Relaxed structures from a DFT study of interstitial H in amorphous In-Ga-Zn oxide (In:Ga:Zn = 2:1:1)

They can include metastable forms and reference structures, such as a clean host or a free molecule. Learned potentials proposed many of the starting structures, and made any amorphous part.

A periodic cell (Ga18HIn36O99Zn18, charge -1), relaxed in r2SCAN:
172
Lattice="12.996 0 0 0 12.996 0 0 0 12.996" pbc="T T T"
O 3.288 0.884 0.122
O 10.385 2.327 0.078
O 5.317 8.37 0.137
Zn 4.148 11.625 0.12
O 5.574 2.445 0.239
O 2.999 6.175 0.186
O 10.993 12.574 0.252
In 10.464 6.469 0.394
O 8.404 12.672 0.418
In 7.349 8.603 0.501
O 5.635 12.742 0.71
In 12.048 3.571 0.919
O 1.046 10.307 1.112
Ga 9.748 0.78 1.176
Zn 8.696 3.836 1.221
In 4.847 6.64 1.151
O 9.015 7.664 1.212
Zn 2.541 4.39 1.421
Ga 2.569 8.947 1.421
Zn 5.851 3.921 1.493
O 0.615 4.995 1.503
O 8.22 2.006 1.561
O 3.683 10.529 1.747
O 0.923 0.345 1.804
O 10.407 4.73 1.754
O 1.153 7.763 1.85
Zn 7.108 11.977 1.759
In 4.44 1.145 1.88
O 7.095 10.107 1.943
O 11.547 7.342 2.095
O 6.481 7.444 2.348
O 4.266 5.088 2.458
O 3.799 7.999 2.513
In 12.75 9.348 2.538
In 1.99 11.705 2.502
O 2.788 2.784 2.554
O 7.386 4.498 2.601
O 10.802 10.134 2.559
O 12.088 2.49 2.753
In 5.317 9.438 2.758
O 10.033 0.383 2.991
In 9.822 8.313 2.962
O 5.505 2.491 3.053
In 0.164 6.326 3.187
In 1.036 1.919 3.269
O 3.424 12.989 3.33
Ga 7.211 6.15 3.39
O 6.892 12.934 3.437
In 7.475 2 3.525
Ga 10.152 4.899 3.568
Zn 4.113 3.56 3.833
O 0.935 10.592 3.834
Zn 10.217 11.514 3.765
Ga 10.81 1.807 3.865
O 9.021 6.332 3.931
Zn 3.73 6.469 3.945
O 9.574 3.226 4.183
O 11.737 5.272 4.372
O 1.853 6.064 4.408
O 12.888 8.109 4.484
O 5.893 10.14 4.64
O 9.651 8.836 4.931
Ga 6.828 11.782 4.873
O 0.992 0.542 4.963
O 6.408 6.569 5.02
Ga 2.936 0.414 5.073
O 0.879 3.155 5.056
O 8.677 11.588 5.209
O 3.684 7.852 5.321
H 3.634 1.784 5.37
O 4.151 4.665 5.375
O 11.46 11.273 5.361
O 11.013 1.34 5.618
O 7.401 2.417 5.563
In 0.557 11.549 5.667
Zn 8.831 7.084 5.811
In 11.584 9.079 5.807
In 2.054 4.579 5.924
In 1.656 7.825 5.865
In 5.491 8.536 5.984
O 2.732 11.827 5.971
Zn 12.859 1.973 6.184
Ga 11.799 5.536 6.2
O 5.829 12.55 6.221
Zn 10.296 12.654 6.297
In 9.237 3.169 6.412
Zn 8.917 10.091 6.417
In 6.012 5.138 6.482
O 10.719 6.985 6.541
O 7.59 8.621 6.642
O 0.478 6.039 6.734
O 0.632 9.554 6.698
In 5.933 1.621 6.781
O 8.218 5.081 6.874
O 11.147 4.037 6.989
In 4.204 11.78 7.424
O 4.535 9.565 7.601
O 10.53 9.572 7.619
O 4.182 1.128 7.817
O 5.574 3.628 7.812
O 5.869 6.855 7.903
O 9.485 12.188 7.946
O 2.32 4.351 7.957
O 2.303 7.497 7.984
O 12.757 11.965 7.984
O 12.81 1.965 8.099
O 9.725 2.289 8.234
Zn 10.587 7.736 8.3
Ga 7.256 8.026 8.338
O 7.09 1.447 8.505
In 1.091 10.364 8.574
Ga 11.397 3.106 8.686
In 3.688 3.008 8.758
Zn 8.57 5.321 8.777
In 1.11 5.952 8.781
Ga 3.606 8.492 8.789
O 2.39 12.082 8.795
O 8.832 7.282 9.04
In 10.998 11.17 9.018
In 0.948 0.566 9.112
In 8.836 0.703 9.334
O 5.124 11.717 9.306
Zn 5.665 0.505 9.5
O 12.616 4.503 9.524
O 12.089 7.191 9.475
Zn 6.76 3.101 9.626
Zn 5.351 5.972 9.573
O 7.416 9.317 9.581
O 9.962 4.685 9.937
O 2.562 9.611 9.886
O 2.164 2.159 10.131
O 7.041 5.001 10.069
O 4.127 4.679 10.237
O 4.461 7.65 10.238
O 12.753 10.079 10.188
O 5.141 2.149 10.303
Zn 3.424 11.415 10.348
O 11.168 2.539 10.519
Ga 11.381 5.721 10.515
O 10.245 12.592 10.53
O 10.228 9.715 10.58
In 6.591 10.845 10.632
Ga 8.76 8.431 10.742
Ga 11.73 8.553 10.816
O 7.254 12.787 10.79
O 1.454 5.797 10.932
O 0.243 0.012 11.011
O 8.185 2.279 11.021
In 0.797 3.537 11.016
Ga 9.652 3.357 11.344
O 10.36 7.258 11.411
Ga 3.154 5.358 11.565
O 4.811 10.49 11.616
In 11.521 0.919 11.719
O 7.581 7.363 11.717
Ga 4.247 8.728 11.718
Ga 7.339 5.562 11.84
In 3.939 2.391 11.886
In 1.116 10.031 11.927
O 8.093 9.991 12.041
O 2.405 11.671 12.037
In 9.607 11.39 12.168
O 11.982 5.281 12.299
O 12.815 8.35 12.278
O 2.535 3.769 12.438
In 7.044 1.089 12.53
O 8.895 4.736 12.493
O 0.152 2.317 12.6
O 2.614 8.676 12.557
In 1.323 0.436 12.768
O 5.922 5.257 12.952
In 0.859 6.667 12.98

A periodic cell (Ga18HIn36O99Zn18, charge -1), relaxed in HSE06:
172
Lattice="12.996 0 0 0 12.996 0 0 0 12.996" pbc="T T T"
In 0.845 6.657 0.002
O 3.282 0.975 0.078
O 10.382 2.335 0.082
O 5.332 8.337 0.111
Zn 4.162 11.569 0.113
O 5.615 2.452 0.209
O 2.988 6.214 0.161
O 10.937 12.584 0.241
In 10.46 6.486 0.411
O 8.363 12.717 0.42
In 7.352 8.604 0.5
O 5.591 12.756 0.691
In 12.041 3.584 0.921
In 4.843 6.636 1.147
O 1.041 10.299 1.107
Ga 9.73 0.797 1.19
O 9.03 7.702 1.229
Zn 8.699 3.849 1.254
Zn 2.526 4.388 1.421
Ga 2.574 8.937 1.418
Zn 5.858 3.922 1.487
O 0.608 5.011 1.512
O 8.264 2.026 1.642
O 0.947 0.355 1.772
In 4.399 1.159 1.841
O 10.412 4.748 1.767
O 3.678 10.51 1.75
Zn 7.06 11.996 1.751
O 1.156 7.767 1.86
O 7.038 10.121 1.897
O 11.558 7.341 2.109
O 6.478 7.445 2.343
O 4.24 5.087 2.435
O 3.809 7.992 2.506
In 12.769 9.345 2.54
In 1.989 11.708 2.458
O 2.767 2.776 2.555
O 7.369 4.517 2.606
O 10.837 10.123 2.59
O 12.097 2.498 2.75
In 5.314 9.425 2.761
O 10.069 0.38 2.989
O 5.489 2.474 3.016
In 9.854 8.312 2.973
In 0.173 6.339 3.203
In 1.029 1.908 3.267
O 3.428 12.976 3.286
Ga 7.205 6.161 3.398
In 7.434 1.966 3.534
O 6.897 12.91 3.454
Ga 10.165 4.911 3.582
Zn 4.111 3.556 3.813
O 0.973 10.585 3.799
Zn 10.254 11.525 3.774
Ga 10.812 1.818 3.865
O 9.015 6.333 3.94
Zn 3.723 6.471 3.953
O 9.611 3.249 4.224
O 11.745 5.301 4.383
O 1.847 6.064 4.427
O 12.909 8.123 4.509
O 5.906 10.117 4.633
O 1.026 0.514 4.93
O 9.685 8.822 4.934
Ga 6.842 11.76 4.887
Ga 2.961 0.391 5.033
O 6.366 6.555 5.011
O 0.914 3.126 5.068
O 8.689 11.565 5.21
O 3.674 7.863 5.327
H 3.677 1.747 5.358
O 4.142 4.649 5.367
O 11.51 11.268 5.369
O 11.061 1.314 5.595
O 7.403 2.399 5.554
In 0.609 11.519 5.616
Zn 8.86 7.084 5.818
In 11.603 9.091 5.819
In 2.057 4.57 5.923
In 1.659 7.819 5.888
In 5.482 8.535 5.982
O 2.758 11.822 5.959
Zn 12.868 1.961 6.185
Ga 11.802 5.538 6.213
O 5.844 12.53 6.234
Zn 10.351 12.646 6.319
In 9.221 3.202 6.41
Zn 8.926 10.066 6.402
In 5.997 5.142 6.486
O 10.734 6.988 6.56
O 7.586 8.6 6.637
O 0.482 6.022 6.745
O 0.656 9.579 6.709
In 5.951 1.605 6.782
O 8.2 5.077 6.887
O 11.135 4.05 7
In 4.201 11.778 7.424
O 4.539 9.555 7.599
O 10.54 9.578 7.612
O 4.2 1.131 7.801
O 5.568 3.623 7.798
O 2.334 4.349 7.95
O 5.872 6.841 7.909
O 2.295 7.476 7.986
O 9.502 12.208 7.954
O 12.806 1.961 8.101
O 12.713 11.967 8.065
O 9.713 2.301 8.206
Zn 10.593 7.749 8.314
Ga 7.256 8.015 8.333
O 7.098 1.441 8.504
In 1.06 10.394 8.594
In 3.685 2.993 8.743
Ga 11.39 3.096 8.685
Zn 8.571 5.328 8.798
In 1.108 5.927 8.777
Ga 3.587 8.493 8.78
O 2.365 12.103 8.785
O 8.832 7.287 9.041
In 10.97 11.163 9.039
In 0.921 0.569 9.129
In 8.853 0.722 9.319
O 5.102 11.718 9.303
Zn 5.669 0.499 9.476
O 12.604 4.485 9.546
O 12.079 7.183 9.498
Zn 6.747 3.096 9.626
Zn 5.341 5.958 9.576
O 7.4 9.296 9.586
O 2.554 9.625 9.853
O 9.954 4.691 9.971
O 2.154 2.175 10.108
O 7.035 4.999 10.081
O 4.423 7.633 10.23
O 12.773 10.072 10.237
O 5.132 2.135 10.289
O 4.124 4.659 10.259
Zn 3.402 11.415 10.34
O 11.108 2.5 10.5
Ga 11.379 5.717 10.537
O 10.224 12.594 10.537
O 10.235 9.696 10.554
In 6.577 10.831 10.603
Ga 8.766 8.429 10.743
Ga 11.74 8.548 10.838
O 7.25 12.759 10.778
O 1.439 5.781 10.916
O 0.239 0.05 11.036
O 8.172 2.263 11.016
In 0.819 3.54 11.009
Ga 9.631 3.348 11.356
O 10.364 7.267 11.437
Ga 3.137 5.384 11.553
O 4.817 10.467 11.594
In 11.507 0.925 11.732
O 7.609 7.358 11.736
Ga 4.251 8.711 11.711
Ga 7.338 5.56 11.85
In 3.977 2.469 11.875
In 1.118 10.038 11.947
O 8.097 9.995 12.029
O 2.411 11.686 12.049
In 9.547 11.435 12.16
O 11.971 5.301 12.325
O 12.834 8.333 12.289
O 2.542 3.795 12.437
In 7.012 1.068 12.48
O 8.873 4.716 12.508
O 0.136 2.353 12.585
O 2.627 8.711 12.555
In 1.347 0.484 12.746
O 5.912 5.262 12.951

A periodic cell (Ga18HIn36O99Zn18, charge +1), relaxed in r2SCAN:
172
Lattice="12.996 0 0 0 12.996 0 0 0 12.996" pbc="T T T"
O 3.356 0.998 0.008
O 10.379 2.312 0.098
O 5.648 2.511 0.075
O 2.995 6.224 0.145
O 5.324 8.415 0.102
Zn 4.209 11.67 0.094
O 10.982 12.552 0.259
In 10.469 6.453 0.417
In 7.351 8.602 0.507
O 8.397 12.63 0.5
In 12.099 3.555 0.946
O 5.613 12.801 0.883
In 4.843 6.686 1.114
O 1.128 10.368 1.11
Ga 9.762 0.774 1.196
Zn 8.734 3.785 1.235
O 9.036 7.692 1.213
Zn 5.908 3.928 1.417
Zn 2.545 4.443 1.369
Ga 2.589 9.023 1.386
O 0.625 5.029 1.483
O 8.229 1.961 1.61
O 1.089 0.375 1.805
O 10.429 4.708 1.755
O 1.193 7.78 1.833
O 3.747 10.633 1.774
In 4.317 1.246 1.871
Zn 7.11 12.002 1.914
O 7.115 10.12 1.959
O 11.553 7.34 2.096
O 6.477 7.473 2.331
O 4.247 5.18 2.449
O 10.928 10.164 2.417
O 2.836 2.854 2.495
O 3.81 8.085 2.47
In 12.828 9.325 2.47
O 7.414 4.517 2.559
In 2.136 11.774 2.572
O 12.244 2.479 2.773
In 5.345 9.476 2.784
In 9.853 8.39 2.933
O 10.198 0.415 2.993
O 5.531 2.527 2.965
In 0.153 6.33 3.175
Ga 7.213 6.161 3.345
In 1.204 1.862 3.359
Zn 10.808 11.667 3.538
O 3.325 0.316 3.594
In 7.459 1.991 3.559
Ga 10.136 4.929 3.555
O 7.064 12.876 3.647
Zn 4.176 3.66 3.763
Zn 3.664 6.566 3.847
O 0.993 10.606 3.766
Ga 10.924 1.877 3.878
O 9.014 6.368 3.943
O 9.591 3.22 4.158
O 11.728 5.268 4.362
O 1.839 6.097 4.388
O 12.88 8.162 4.47
O 5.817 10.115 4.725
O 9.695 9.071 4.825
O 1.005 3.185 5.035
O 6.331 6.473 4.955
Ga 6.663 11.785 5.083
O 1.092 0.574 5.214
O 3.64 7.862 5.299
O 11.561 11.389 5.313
O 4.17 4.589 5.397
Ga 3.047 0.427 5.469
O 11.148 1.483 5.641
O 7.305 2.543 5.561
In 0.691 11.499 5.587
In 1.612 7.847 5.85
In 11.56 9.142 5.792
In 2.102 4.651 5.91
Zn 8.782 6.846 5.88
In 5.522 8.345 5.916
O 2.777 11.646 5.983
O 5.374 12.678 6.114
Zn 12.99 2.116 6.228
Ga 11.765 5.592 6.177
O 8.066 11.574 6.207
In 9.241 3.178 6.348
In 6.012 5.033 6.443
Zn 8.796 9.886 6.352
O 10.683 7.061 6.477
O 7.606 8.338 6.591
Zn 11.13 12.83 6.644
O 3.665 1.672 6.729
In 5.833 1.659 6.744
O 0.436 6.091 6.704
O 0.584 9.607 6.702
O 8.199 5.073 6.861
O 11.089 4.135 7.016
H 8.869 12.148 7.197
In 4.242 11.365 7.371
O 4.698 9.328 7.649
O 10.47 9.609 7.609
O 5.526 3.562 7.84
O 5.851 6.715 7.917
O 9.632 12.457 7.877
O 2.272 4.492 7.954
O 2.221 7.539 7.962
O 12.559 12.039 8.014
O 12.665 1.96 8.1
O 9.599 2.421 8.218
Zn 10.548 7.75 8.271
Ga 7.222 7.915 8.336
O 7.04 1.326 8.434
In 3.538 3.032 8.603
In 1.05 10.427 8.566
Ga 11.306 3.172 8.703
O 2.335 12.161 8.728
Zn 8.557 5.243 8.791
In 0.993 6.018 8.765
Ga 3.574 8.396 8.806
O 8.828 7.213 9.045
In 0.855 0.608 9.124
In 10.912 11.101 9.095
O 5.103 11.686 9.214
In 8.871 0.856 9.404
O 12.051 7.181 9.46
O 7.423 9.257 9.531
Zn 5.801 0.381 9.585
Zn 6.629 3.036 9.574
O 12.562 4.481 9.56
Zn 5.328 5.865 9.572
O 2.612 9.675 9.781
O 4.913 1.998 10.002
O 2.079 2.201 10.002
O 9.953 4.644 9.965
O 7.025 4.914 10.075
O 12.755 10.085 10.184
O 4.139 4.556 10.296
O 4.349 7.527 10.288
Zn 3.395 11.48 10.299
O 10.967 2.379 10.453
Ga 11.345 5.713 10.546
O 10.155 12.533 10.536
O 10.222 9.655 10.575
In 6.596 10.761 10.606
Ga 8.761 8.361 10.73
Ga 11.744 8.532 10.823
O 1.44 5.849 10.889
O 7.19 12.731 10.862
O 8.102 2.238 11.008
In 0.822 3.591 11.016
O 0.24 12.972 11.034
Ga 9.588 3.319 11.364
O 10.365 7.232 11.428
Ga 3.145 5.437 11.509
O 4.802 10.517 11.569
In 11.519 0.889 11.732
O 7.576 7.327 11.719
Ga 4.236 8.746 11.691
In 4.015 2.53 11.754
Ga 7.322 5.526 11.834
In 1.1 10.112 11.946
O 8.088 9.955 12.014
O 2.452 11.723 12.016
In 9.574 11.362 12.227
O 11.99 5.277 12.308
O 12.818 8.395 12.292
O 2.525 3.81 12.387
O 0.127 2.316 12.545
O 8.862 4.69 12.504
O 2.611 8.747 12.525
In 7.041 1.032 12.623
In 1.392 0.499 12.739
O 5.884 5.279 12.933
In 0.854 6.694 12.97

A periodic cell (Ga18HIn36O99Zn18, charge +1), relaxed in HSE06:
172
Lattice="12.996 0 0 0 12.996 0 0 0 12.996" pbc="T T T"
O 3.333 1.045 0.005
O 5.663 2.518 0.033
O 10.373 2.326 0.087
O 2.992 6.252 0.115
O 5.339 8.384 0.075
Zn 4.199 11.643 0.085
O 10.92 12.57 0.239
In 10.487 6.488 0.433
In 7.357 8.596 0.503
O 8.356 12.679 0.509
In 12.092 3.581 0.94
O 5.567 12.82 0.871
In 4.842 6.681 1.109
O 1.125 10.366 1.118
Ga 9.743 0.8 1.206
O 9.061 7.735 1.225
Zn 8.734 3.814 1.266
Zn 5.916 3.92 1.397
Zn 2.537 4.435 1.375
Ga 2.591 9.027 1.382
O 0.626 5.045 1.491
O 8.259 1.99 1.669
O 1.111 0.378 1.805
O 10.434 4.736 1.758
O 1.2 7.786 1.843
O 3.743 10.625 1.773
In 4.281 1.249 1.869
O 7.07 10.13 1.909
Zn 7.059 12.011 1.897
O 11.568 7.347 2.114
O 6.475 7.474 2.324
O 4.206 5.192 2.435
O 2.822 2.842 2.512
O 3.82 8.088 2.451
In 12.859 9.33 2.499
O 10.977 10.165 2.458
O 7.39 4.543 2.552
In 2.153 11.779 2.561
O 12.246 2.496 2.761
In 5.345 9.468 2.774
O 5.521 2.524 2.931
In 9.89 8.404 2.939
O 10.224 0.426 2.985
In 0.167 6.346 3.187
In 1.187 1.868 3.36
Ga 7.212 6.175 3.352
Zn 10.843 11.69 3.55
O 3.357 0.287 3.589
In 7.419 1.949 3.559
Ga 10.157 4.952 3.561
O 7.04 12.857 3.64
Zn 4.186 3.675 3.749
Zn 3.636 6.591 3.835
O 1.057 10.592 3.76
Ga 10.929 1.893 3.876
O 9.011 6.369 3.947
O 9.633 3.254 4.187
O 11.744 5.302 4.367
O 1.832 6.097 4.41
O 12.908 8.176 4.497
O 5.829 10.097 4.706
O 9.731 9.053 4.827
O 1.033 3.166 5.047
O 6.318 6.475 4.958
Ga 6.679 11.764 5.081
O 1.117 0.553 5.185
O 3.632 7.881 5.296
O 11.621 11.377 5.315
O 4.171 4.582 5.4
Ga 3.053 0.431 5.458
O 7.323 2.496 5.545
O 11.198 1.448 5.613
In 0.742 11.474 5.567
In 11.581 9.151 5.802
In 2.11 4.644 5.907
Zn 8.792 6.847 5.885
In 1.62 7.839 5.881
In 5.518 8.345 5.903
O 2.8 11.667 6.015
Zn -0.001 2.102 6.227
Ga 11.771 5.598 6.185
O 8.113 11.566 6.156
O 5.427 12.65 6.15
In 9.224 3.22 6.331
Zn 8.809 9.871 6.336
In 5.989 5.052 6.457
O 10.69 7.06 6.492
O 7.598 8.337 6.59
Zn 11.155 12.812 6.646
O 3.705 1.657 6.71
O 0.441 6.08 6.72
O 0.61 9.622 6.724
In 5.862 1.642 6.752
O 8.178 5.074 6.865
O 11.087 4.143 7.012
H 8.891 12.158 7.191
In 4.27 11.354 7.37
O 4.701 9.321 7.632
O 10.487 9.61 7.597
O 5.53 3.549 7.825
O 2.267 4.458 7.941
O 5.852 6.71 7.92
O 9.633 12.465 7.869
O 2.244 7.487 7.959
O 12.662 1.957 8.104
O 12.519 12.037 8.075
O 9.591 2.445 8.174
Zn 10.556 7.758 8.283
Ga 7.22 7.911 8.329
O 7.053 1.318 8.447
In 3.546 3.019 8.589
In 1.02 10.463 8.589
Ga 11.298 3.168 8.694
Zn 8.558 5.245 8.808
In 0.998 5.985 8.765
Ga 3.565 8.398 8.789
O 2.286 12.185 8.754
O 8.824 7.214 9.04
In 10.88 11.091 9.099
In 0.832 0.622 9.151
O 5.081 11.689 9.219
In 8.914 0.898 9.382
O 12.053 7.16 9.476
O 7.396 9.234 9.543
Zn 5.824 0.369 9.592
Zn 6.613 3.031 9.58
O 12.547 4.451 9.586
Zn 5.323 5.871 9.583
O 2.605 9.682 9.731
O 4.898 1.984 9.993
O 2.077 2.214 9.992
O 9.953 4.632 9.99
O 7.018 4.914 10.082
O 12.769 10.083 10.227
O 4.132 4.552 10.291
O 4.338 7.535 10.273
Zn 3.367 11.473 10.293
O 10.871 2.306 10.41
O 10.226 9.609 10.518
O 10.122 12.518 10.524
Ga 11.344 5.702 10.568
In 6.57 10.736 10.6
Ga 8.765 8.352 10.725
Ga 11.753 8.521 10.829
O 1.434 5.812 10.877
O 7.155 12.688 10.897
O 8.079 2.213 10.996
In 0.846 3.591 11.016
O 0.225 0.021 11.063
Ga 9.556 3.301 11.373
O 10.373 7.225 11.445
Ga 3.14 5.43 11.505
O 4.787 10.497 11.56
In 11.498 0.902 11.74
In 4.019 2.538 11.741
O 7.606 7.318 11.738
Ga 4.231 8.728 11.689
Ga 7.318 5.522 11.841
O 8.098 9.953 12.002
In 1.088 10.112 11.972
O 2.433 11.732 12.023
In 9.492 11.424 12.214
O 11.985 5.292 12.334
O 12.831 8.369 12.295
O 2.542 3.813 12.394
O 0.109 2.346 12.536
O 8.831 4.66 12.508
O 2.613 8.773 12.524
In 7.001 1.019 12.593
In 1.388 0.521 12.742
O 5.871 5.283 12.927
In 0.859 6.69 12.984

A periodic cell (Ga18HIn36O99Zn18, charge +1), relaxed in r2SCAN:
172
Lattice="12.996 0 0 0 12.996 0 0 0 12.996" pbc="T T T"
O 3.302 0.981 0.07
O 5.598 2.523 0.053
O 5.315 8.457 0.14
O 2.991 6.222 0.154
Zn 4.138 11.688 0.172
O 10.409 2.262 0.267
O 11.009 12.531 0.314
In 10.517 6.504 0.412
In 7.358 8.594 0.508
O 8.397 12.639 0.462
O 5.567 12.834 0.915
In 12.083 3.545 0.994
Zn 8.833 3.706 1.098
In 4.827 6.699 1.109
Ga 9.762 0.728 1.229
O 9.041 7.686 1.212
O 1.118 10.372 1.225
Zn 5.842 3.95 1.368
Zn 2.53 4.424 1.377
Ga 2.575 9.023 1.447
O 0.613 5.015 1.508
O 8.166 1.966 1.582
O 10.413 4.734 1.732
Zn 7.056 11.943 1.738
O 1.082 0.372 1.898
In 4.242 1.247 1.925
O 1.179 7.782 1.866
O 3.715 10.64 1.869
O 7.126 10.101 1.994
O 11.552 7.331 2.136
O 6.481 7.447 2.323
O 4.268 5.144 2.418
O 3.807 8.055 2.498
O 10.88 10.125 2.479
O 2.763 2.858 2.565
O 7.385 4.474 2.553
In 12.812 9.339 2.573
In 2.082 11.757 2.734
O 12.145 2.436 2.832
In 5.338 9.447 2.782
O 5.464 2.521 2.998
In 9.835 8.349 2.959
O 10.031 0.351 3.062
In 0.171 6.328 3.196
In 1.109 1.885 3.421
Ga 7.197 6.141 3.355
In 7.463 2.427 3.501
Ga 10.15 4.944 3.538
Zn 10.671 11.579 3.64
O 7.197 12.913 3.572
O 3.315 0.302 3.671
H 8.172 12.865 3.658
Zn 4.123 3.67 3.787
Ga 10.806 1.836 3.901
O 8.989 6.338 3.923
Zn 3.696 6.524 3.894
O 0.828 10.707 3.921
O 9.547 3.256 4.137
O 11.726 5.276 4.37
O 1.859 6.066 4.4
O 12.912 8.134 4.494
O 5.846 10.12 4.706
O 9.691 8.835 4.925
O 6.328 6.505 4.964
O 0.871 3.16 5.124
Ga 6.78 11.7 5.057
O 0.981 0.586 5.263
O 3.656 7.884 5.295
O 4.153 4.637 5.397
O 11.418 11.314 5.403
O 8.561 11.586 5.445
Ga 2.896 0.453 5.506
O 7.337 2.529 5.564
O 10.874 1.394 5.674
Zn 8.863 7.029 5.823
In 11.595 9.062 5.844
In 0.508 11.567 5.818
In 2.058 4.609 5.92
In 1.646 7.843 5.884
In 5.527 8.376 5.939
O 2.72 11.686 6.051
Ga 11.797 5.532 6.199
O 5.662 12.559 6.234
Zn 12.778 2.041 6.282
Zn 10.146 12.645 6.277
In 9.254 3.153 6.413
Zn 8.918 9.995 6.423
In 6.026 5.069 6.462
O 10.723 6.98 6.569
O 7.604 8.507 6.62
O 3.712 1.6 6.726
In 5.856 1.635 6.717
O 0.461 6.081 6.723
O 8.219 5.084 6.828
O 0.597 9.543 6.766
O 11.182 4.003 6.967
In 4.236 11.43 7.405
O 4.698 9.376 7.643
O 10.518 9.588 7.638
O 5.529 3.564 7.811
O 5.884 6.772 7.918
O 2.278 4.467 7.956
O 2.289 7.524 7.991
O 12.782 11.942 8.041
O 9.532 12.282 8.03
O 12.697 1.943 8.187
O 9.624 2.422 8.32
Zn 10.581 7.75 8.324
Ga 7.229 8.01 8.345
O 7.034 1.361 8.426
In 3.568 3.06 8.633
In 1.131 10.366 8.636
Ga 11.354 3.163 8.739
Zn 8.535 5.341 8.73
In 1.042 6.022 8.786
Ga 3.638 8.407 8.823
O 2.437 12.165 8.808
O 8.822 7.286 9.046
In 10.991 11.198 9.052
In 0.9 0.569 9.168
O 5.144 11.682 9.248
In 8.84 0.754 9.366
O 12.103 7.229 9.495
Zn 5.798 0.398 9.573
Zn 6.647 3.054 9.556
O 12.597 4.521 9.551
Zn 5.352 5.919 9.59
O 7.421 9.316 9.573
O 9.982 4.75 9.847
O 2.686 9.652 9.845
O 4.93 2.022 10.01
O 2.114 2.212 10.057
O 7.047 4.941 10.054
O 4.148 4.603 10.27
O 4.43 7.582 10.315
O 12.806 10.101 10.259
Zn 3.425 11.482 10.371
Ga 11.385 5.757 10.539
O 11.084 2.574 10.59
O 10.247 9.731 10.59
O 10.216 12.62 10.604
Ga 8.774 8.423 10.738
In 6.604 10.809 10.667
O 1.456 5.853 10.913
Ga 11.754 8.583 10.85
O 7.18 12.787 10.882
O 8.119 2.265 10.969
In 0.788 3.582 11.044
O 0.219 0.037 11.086
Ga 9.532 3.438 11.158
O 10.366 7.277 11.419
Ga 3.153 5.408 11.527
O 4.804 10.569 11.644
In 3.942 2.447 11.743
O 7.584 7.364 11.711
Ga 4.222 8.791 11.717
In 11.487 0.952 11.791
Ga 7.332 5.566 11.814
In 1.065 10.12 12.048
O 8.105 9.984 12.053
O 2.412 11.718 12.079
In 9.643 11.358 12.211
O 12.009 5.322 12.305
O 2.536 3.802 12.406
O 8.885 4.7 12.427
O 12.785 8.403 12.359
In 7.054 1.101 12.627
O 0.149 2.336 12.621
O 2.606 8.768 12.582
In 1.329 0.472 12.83
O 5.905 5.32 12.92
In 0.86 6.702 12.984
